Relaxed structures from a DFT study of a C dangling bond (backed by three Si) near the interface of SiO2 on the polar faces of 4H-SiC (model 4)

They can include metastable forms and reference structures, such as a clean host or a free molecule. Learned potentials proposed many of the starting structures, and made any amorphous part.

A periodic cell (C184H15O124Si236, net moment 1 μB), relaxed in HSE06:
559
Lattice="10.6704 11.089 0 -11.524 11.089 0 -0.2095 -0.4619 25.8273" pbc="T T T"
C -0.883 9.212 0.566
C -1.307 20.3 0.566
C 0.759 3.33 0.728
C -2.215 4.123 0.662
C -3.923 9.961 0.68
C 7.18 9.965 0.675
C -9.88 11.481 0.733
C 1.22 11.48 0.734
C -1.786 12.212 0.735
C 9.311 12.213 0.735
C -4.815 13.005 0.702
C 6.282 13.006 0.705
C 0.336 14.417 0.728
C -2.64 15.21 0.659
C 2.936 5.533 0.788
C -0.042 6.282 0.782
C -3.051 7.03 0.809
C -6.027 7.735 0.845
C -8.912 8.562 0.778
C 2.182 8.558 0.79
C -6.917 10.665 0.764
C 4.179 10.664 0.769
C -7.756 13.663 0.847
C 3.343 13.663 0.85
C -5.601 15.802 0.809
C 5.495 15.802 0.823
C 2.519 16.622 0.797
C -0.467 17.369 0.778
C -3.474 18.119 0.802
C 5.07 7.746 0.996
Si 1.679 6.79 1.333
Si -1.328 7.521 1.327
Si 0.801 9.744 1.327
Si -2.18 10.457 1.266
Si 8.922 10.459 1.266
Si -5.207 11.238 1.27
Si 5.891 11.238 1.271
Si -3.075 13.461 1.31
Si 8.022 13.462 1.312
Si 1.256 17.879 1.324
Si -1.751 18.609 1.324
Si 0.378 20.833 1.327
Si 0.35 1.608 1.362
Si 2.476 3.816 1.371
Si -0.505 4.571 1.357
Si -3.472 5.304 1.392
Si 4.638 5.995 1.352
Si -4.327 8.24 1.397
Si 6.788 8.249 1.392
Si -8.175 11.93 1.395
Si 2.922 11.931 1.397
Si -0.076 12.696 1.361
Si 2.052 14.906 1.374
Si -0.93 15.658 1.354
Si -3.898 16.394 1.385
Si 4.219 17.093 1.38
Si -7.256 8.97 1.535
Si -6.079 14.146 1.53
Si 5.019 14.146 1.536
Si 3.825 8.987 1.555
C 0.365 1.6 3.248
C -0.494 4.559 3.249
C 1.663 6.792 3.24
C -1.332 7.526 3.232
C 0.793 9.726 3.229
C -2.186 10.461 3.19
C 8.915 10.463 3.19
C -5.172 11.217 3.205
C 5.926 11.218 3.208
C -0.062 12.688 3.247
C -3.053 13.439 3.222
C 8.045 13.44 3.223
C -0.92 15.648 3.247
C 1.238 17.881 3.234
C -1.756 18.614 3.229
C 0.37 20.815 3.228
C 2.49 3.813 3.267
C -3.472 5.294 3.278
C 4.655 6.015 3.271
C -4.32 8.258 3.278
C 6.786 8.262 3.284
C -8.168 11.936 3.28
C 2.929 11.938 3.283
C 2.064 14.903 3.27
C -3.898 16.384 3.273
C 4.231 17.106 3.279
C -7.286 8.986 3.366
C 3.802 8.997 3.386
C -6.045 14.15 3.362
C 5.052 14.15 3.367
Si -1.773 12.193 3.848
Si 9.325 12.194 3.848
Si 0.784 3.325 3.879
Si -2.192 4.062 3.884
Si 2.932 5.542 3.873
Si -0.053 6.292 3.859
Si -3.034 7.025 3.883
Si -6.009 7.742 3.925
Si 5.087 7.745 3.915
Si 2.071 8.501 3.903
Si -0.914 9.24 3.86
Si -3.893 9.986 3.857
Si 7.208 9.99 3.859
Si -6.865 10.727 3.904
Si 4.231 10.734 3.912
Si -9.881 11.451 3.876
Si 1.216 11.452 3.877
Si -4.742 12.922 3.893
Si 6.356 12.922 3.896
Si -7.763 13.663 3.919
Si 3.333 13.664 3.923
Si 0.357 14.414 3.879
Si -2.619 15.151 3.881
Si -5.596 15.888 3.917
Si 5.501 15.888 3.924
Si 2.507 16.632 3.875
Si -0.477 17.38 3.856
Si -3.457 18.113 3.882
Si 1.65 19.588 3.895
Si -1.338 20.329 3.858
C -1.771 12.192 5.747
C 9.327 12.192 5.747
C -0.482 17.373 5.748
C -1.339 20.332 5.749
C 0.788 3.321 5.761
C -2.189 4.055 5.77
C 2.933 5.543 5.758
C -0.057 6.284 5.75
C -3.04 7.02 5.77
C -6.02 7.754 5.795
C 5.078 7.754 5.79
C 2.071 8.502 5.779
C -0.913 9.243 5.751
C -3.894 9.985 5.754
C 7.204 9.986 5.755
C -6.871 10.724 5.783
C 4.227 10.727 5.789
C -9.876 11.454 5.762
C 1.22 11.454 5.763
C -4.741 12.926 5.78
C 6.356 12.926 5.783
C -7.746 13.666 5.79
C 3.351 13.667 5.793
C 0.361 14.41 5.761
C -2.616 15.145 5.767
C -5.596 15.889 5.79
C 5.502 15.888 5.795
C 2.506 16.632 5.76
C -3.465 18.108 5.768
C 1.647 19.591 5.773
Si 2.068 2.095 6.399
Si -0.913 2.823 6.401
Si 1.222 5.047 6.379
Si -1.761 5.782 6.391
Si -4.746 6.523 6.415
Si 3.361 7.266 6.396
Si 0.363 8.009 6.393
Si 8.479 8.75 6.388
Si -2.619 8.75 6.388
Si -5.594 9.487 6.411
Si 5.503 9.487 6.41
Si -8.586 10.229 6.396
Si 2.51 10.23 6.399
Si -0.489 10.967 6.387
Si 10.609 10.967 6.387
Si -3.466 11.698 6.408
Si 7.632 11.699 6.41
Si -6.45 12.44 6.417
Si 4.648 12.442 6.421
Si 1.641 13.184 6.4
Si -1.341 13.912 6.4
Si -4.316 14.652 6.413
Si 6.782 14.652 6.416
Si -7.311 15.397 6.394
Si 3.786 15.397 6.396
Si 0.795 16.136 6.379
Si -2.187 16.871 6.389
Si -5.173 17.613 6.412
Si 2.934 18.355 6.397
Si -0.061 19.098 6.39
C -0.058 -0.116 8.279
C 2.074 2.103 8.282
C -0.911 2.821 8.304
C -3.887 3.563 8.311
C 1.224 5.045 8.262
C -1.766 5.78 8.28
C -4.759 6.522 8.297
C 6.339 6.522 8.294
C -7.737 7.264 8.281
C 3.361 7.264 8.28
C 0.364 8.009 8.284
C -2.622 8.748 8.281
C 8.476 8.748 8.28
C -5.595 9.487 8.309
C 5.502 9.487 8.308
C -8.584 10.23 8.285
C 2.513 10.23 8.287
C -0.485 10.973 8.279
C -3.468 11.699 8.304
C 7.63 11.699 8.306
C -6.448 12.435 8.309
C 4.65 12.436 8.312
C 1.647 13.192 8.283
C -1.338 13.909 8.303
C -4.314 14.652 8.308
C -7.305 15.39 8.271
C 3.792 15.391 8.273
C 0.797 16.134 8.262
C -2.192 16.869 8.279
C -0.062 19.098 8.281
Si -1.342 1.096 8.94
Si 0.794 3.334 8.916
Si -2.178 4.06 8.936
Si -5.179 4.792 8.912
Si 2.936 5.527 8.879
Si -0.056 6.27 8.885
Si -3.053 7.016 8.892
Si -6.035 7.762 8.921
Si 5.062 7.762 8.92
Si -9.014 8.5 8.893
Si 2.083 8.5 8.893
Si -0.917 9.253 8.895
Si -3.888 9.98 8.938
Si 7.21 9.979 8.938
Si -6.881 10.711 8.94
Si 4.216 10.711 8.94
Si -9.867 11.47 8.892
Si 1.23 11.47 8.893
Si -1.769 12.185 8.94
Si -4.743 12.931 8.942
Si 6.355 12.931 8.944
Si -7.735 13.671 8.896
Si 3.361 13.671 8.897
Si 0.367 14.423 8.916
Si -2.605 15.149 8.934
Si -5.606 15.881 8.91
Si 2.509 16.616 8.88
Si -0.482 17.359 8.884
Si -3.48 18.104 8.89
Si -1.343 20.342 8.894
C 2.94 5.512 10.744
C 2.513 16.601 10.744
C -1.349 1.092 10.846
C 0.793 3.341 10.811
C -2.173 4.064 10.839
C -5.186 4.785 10.793
C -0.05 6.269 10.755
C -3.06 7.014 10.758
C -6.04 7.765 10.813
C 5.058 7.764 10.812
C -9.014 8.496 10.768
C 2.083 8.496 10.768
C -0.912 9.258 10.771
C -3.887 9.981 10.839
C 7.211 9.981 10.839
C -6.883 10.704 10.845
C 4.214 10.704 10.845
C -9.861 11.483 10.76
C 1.237 11.483 10.76
C -1.776 12.181 10.845
C -4.742 12.933 10.838
C 6.355 12.933 10.839
C -7.731 13.664 10.764
C 3.366 13.665 10.765
C 0.366 14.43 10.811
C -2.6 15.153 10.838
C -5.613 15.874 10.792
C -0.477 17.358 10.755
C -3.486 18.103 10.757
C -1.338 20.347 10.771
Si 1.668 6.749 11.347
Si -1.335 7.513 11.321
Si 1.241 17.838 11.347
Si -1.762 18.602 11.32
Si 0.368 1.607 11.408
Si 2.525 3.787 11.41
Si -3.484 5.288 11.412
Si -6.472 6.026 11.391
Si 4.626 6.026 11.39
Si -4.321 8.253 11.428
Si 6.776 8.252 11.427
Si -10.286 9.757 11.353
Si 0.811 9.756 11.353
Si -8.156 11.97 11.43
Si 2.941 11.97 11.43
Si -0.059 12.696 11.407
Si -6.053 14.148 11.44
Si 5.044 14.148 11.442
Si 2.098 14.876 11.411
Si -3.911 16.377 11.41
Si -2.611 2.346 11.489
Si -0.469 4.584 11.493
Si -7.336 8.976 11.48
Si 3.761 8.975 11.48
Si -2.182 10.446 11.518
Si 8.915 10.446 11.518
Si -5.171 11.209 11.479
Si 5.927 11.209 11.48
Si -3.038 13.435 11.488
Si -0.896 15.673 11.492
C -1.342 7.511 13.136
C -1.769 18.6 13.135
C 1.705 6.694 13.186
C -10.244 9.807 13.192
C 0.853 9.806 13.192
C 1.278 17.783 13.186
C 0.353 1.613 13.263
C 2.643 3.661 13.31
C -3.524 5.275 13.292
C -6.493 6.029 13.259
C 4.605 6.029 13.259
C -4.315 8.244 13.316
C 6.782 8.244 13.316
C -8.117 12.128 13.346
C 2.98 12.128 13.346
C -0.074 12.702 13.262
C 2.216 14.75 13.31
C -3.95 16.364 13.291
C -2.63 2.36 13.411
C -5.173 11.211 13.377
C 5.924 11.211 13.378
C -3.057 13.449 13.409
C -6.215 14.099 13.356
C 4.882 14.099 13.357
C -0.439 4.611 13.494
C -7.362 8.976 13.452
C 3.736 8.975 13.452
C -2.173 10.412 13.541
C 8.924 10.412 13.542
C -0.866 15.7 13.494
Si -2.992 7.014 13.812
C -7.742 13.665 13.77
C 3.355 13.665 13.771
Si -3.419 18.103 13.811
Si -5.278 4.774 13.883
Si 2.938 5.457 13.865
Si 0.008 6.481 13.921
Si -6.006 7.707 13.921
Si 5.091 7.706 13.921
Si 1.905 8.425 13.914
Si -0.741 9.105 13.928
Si -9.851 11.514 13.86
Si 1.246 11.514 13.859
Si -5.705 15.863 13.883
Si 2.511 16.546 13.866
Si -0.419 17.57 13.921
Si 1.478 19.515 13.914
Si -1.168 20.194 13.927
Si -1.313 1.107 13.994
Si 0.867 3.284 13.955
Si -2.225 4.116 14.013
Si -6.907 10.757 13.965
Si 4.19 10.756 13.965
Si -1.74 12.197 13.994
Si -4.791 12.951 14.003
Si 6.307 12.951 14.005
Si 0.44 14.373 13.954
Si -2.652 15.205 14.012
Si -3.96 9.937 14.059
Si 7.136 9.937 14.059
H -7.76 13.679 14.862
H 3.336 13.679 14.862
C 0.389 8.014 15.132
C -0.039 19.103 15.132
O -2.655 6.979 15.421
O -3.081 18.067 15.421
O -5.441 4.896 15.511
O 2.812 5.429 15.497
O -5.731 7.497 15.535
O 5.366 7.497 15.535
O -10.026 11.537 15.507
O 1.072 11.536 15.506
O -5.868 15.985 15.51
O 2.386 16.517 15.497
O -1.039 1.209 15.625
O 0.886 3.016 15.597
O -2.482 4.355 15.636
O -6.855 10.668 15.607
O 4.24 10.668 15.606
O -1.465 12.298 15.624
O -4.602 13.009 15.632
O 6.496 13.008 15.635
O 0.459 14.106 15.596
O -2.909 15.443 15.636
O -4.346 9.856 15.683
O 6.749 9.855 15.684
Si 0.469 1.537 16.164
H 0.393 8.072 16.213
Si 0.044 12.626 16.163
H -0.035 19.161 16.213
Si -2.639 5.748 16.479
Si -5.491 6.2 16.49
Si 5.607 6.2 16.49
Si -3.066 16.836 16.478
Si -5.661 10.206 16.607
Si 5.434 10.205 16.607
Si 2.895 5.489 17.105
Si 2.468 16.577 17.105
Si -4.809 12.93 17.229
Si 6.286 12.928 17.231
O -4.055 6.022 17.276
O -4.482 17.11 17.275
O -1.318 5.748 17.396
O -1.745 16.835 17.396
O 1.441 6.089 17.524
O -6.796 6.258 17.454
O 4.302 6.258 17.454
O 1.014 17.178 17.523
O -5.282 11.439 17.566
O 5.811 11.437 17.566
O -6.012 13.943 17.57
O 5.083 13.942 17.57
O 0.56 1.456 17.752
O -6.248 9.198 17.756
O 4.846 9.196 17.754
O 0.14 12.543 17.75
O 3.195 4.106 17.89
O 2.767 15.195 17.893
Si -0.024 6.211 18.226
O -3.524 13.107 18.211
O 7.568 13.103 18.218
Si -0.451 17.298 18.225
O -0.345 7.768 18.557
Si -7.059 14.518 18.647
Si 4.038 14.518 18.648
O -0.772 18.855 18.557
O -0.597 10.383 19.127
O -1.025 21.47 19.126
Si 0.233 0.873 19.217
Si -0.189 11.963 19.215
Si -6.529 9.617 19.31
Si 4.569 9.613 19.31
O 0.039 5.251 19.547
O -7.594 10.824 19.474
O 3.507 10.823 19.481
O -7.777 13.375 19.484
O 3.323 13.374 19.487
O -0.383 16.338 19.546
Si -0.023 8.953 19.607
Si -0.45 20.041 19.606
O -6.129 15.396 19.666
O 4.969 15.396 19.666
O -0.997 1.759 19.804
O -9.522 9.005 19.753
O 1.576 9.005 19.755
O -1.417 12.854 19.798
Si -3.036 13.047 19.77
Si 8.054 13.041 19.779
O -5.149 9.981 20.01
O 5.953 9.971 20.005
O -9.943 12.033 20.113
O 1.157 12.033 20.114
O 2.239 6.466 20.235
O -7.082 8.361 20.178
O 4.015 8.356 20.176
Si -8.325 12.064 20.196
Si 2.775 12.063 20.2
O 1.817 17.557 20.233
O -3.187 3.361 20.388
O -3.609 14.454 20.379
Si -8.578 8.02 20.618
Si 2.519 8.018 20.619
O -3.583 11.841 20.721
O 7.505 11.835 20.73
Si 1.068 5.461 20.759
Si -5.084 14.977 20.846
Si 6.009 14.979 20.849
Si 0.648 16.55 20.756
O -2.853 9.276 20.95
O 8.247 9.274 20.953
O -0.534 8.492 21.073
Si -4.046 10.339 21.089
Si 7.048 10.329 21.094
O -0.959 19.578 21.072
O 1.779 4.158 21.41
O 1.362 15.25 21.409
O -5.724 13.696 21.589
O 5.365 13.703 21.597
O -2.523 6.757 21.742
O -2.942 17.838 21.739
Si -1.945 8.266 21.804
O -7.885 12.188 21.762
O 3.211 12.188 21.767
Si -2.369 19.349 21.803
O -4.546 5.147 21.858
O -4.967 16.229 21.858
O 0.377 6.189 22.029
O -0.044 17.275 22.027
O -8.958 8.209 22.197
O 2.141 8.208 22.197
Si -6.955 13.268 22.517
Si 4.138 13.268 22.525
O 6.527 10.044 22.607
O -4.56 10.067 22.608
Si -3.614 6.108 22.752
Si -4.03 17.186 22.752
Si 2.429 4.371 22.898
O -7.742 14.619 22.931
O 3.347 14.614 22.95
Si 2 15.464 22.902
Si 1.379 7.026 23.02
Si 0.953 18.115 23.02
O 2.588 5.948 23.298
O 2.168 17.042 23.299
O -4.468 7.379 23.379
O 6.648 7.364 23.388
O -1.896 8.574 23.407
O -2.32 19.656 23.407
Si -4.858 8.944 23.744
Si 6.245 8.923 23.752
O -2.88 5.173 23.898
O -6.327 12.658 23.889
O 4.771 12.659 23.895
O -3.289 16.248 23.892
O -6.462 9.034 23.975
O 4.647 9 23.999
O 0.971 1.424 24.136
O -0.979 3.271 24.114
O 1.481 3.905 24.093
O -0.02 10.071 24.101
O 0.589 12.52 24.137
O -3.869 13.628 24.071
O 7.226 13.639 24.075
O -1.404 14.326 24.115
O 1.037 15.015 24.092
O -0.439 21.147 24.096
O 0.342 7.482 24.177
O -8.556 10.748 24.172
O 2.548 10.712 24.176
O -0.088 18.559 24.177
Si -0.717 8.686 24.523
Si -1.142 19.768 24.523
Si -2.451 3.738 24.595
Si -2.872 14.812 24.592
Si 0.466 2.846 24.709
Si -10.054 11.094 24.706
Si 1.057 11.089 24.707
Si 0.049 13.93 24.709
Si -7.634 9.627 24.903
Si 3.474 9.597 24.914
Si -5.255 13.367 24.875
Si 5.84 13.373 24.881
O -4.068 9.451 25.067
O 7.044 9.458 25.063
O -8.645 8.336 25.236
O -5.774 14.923 25.24
O 2.47 8.305 25.254
O 5.317 14.928 25.251
H 2.741 5.083 25.526
H -0.247 5.811 25.515
H -3.299 6.562 25.546
H -1.986 11.763 25.463
H 9.111 11.765 25.463
H 2.342 16.168 25.534
H -0.675 16.896 25.512
H -3.719 17.652 25.539
H -6.298 7.284 25.581
H -7.898 13.209 25.582
H 3.203 13.21 25.585
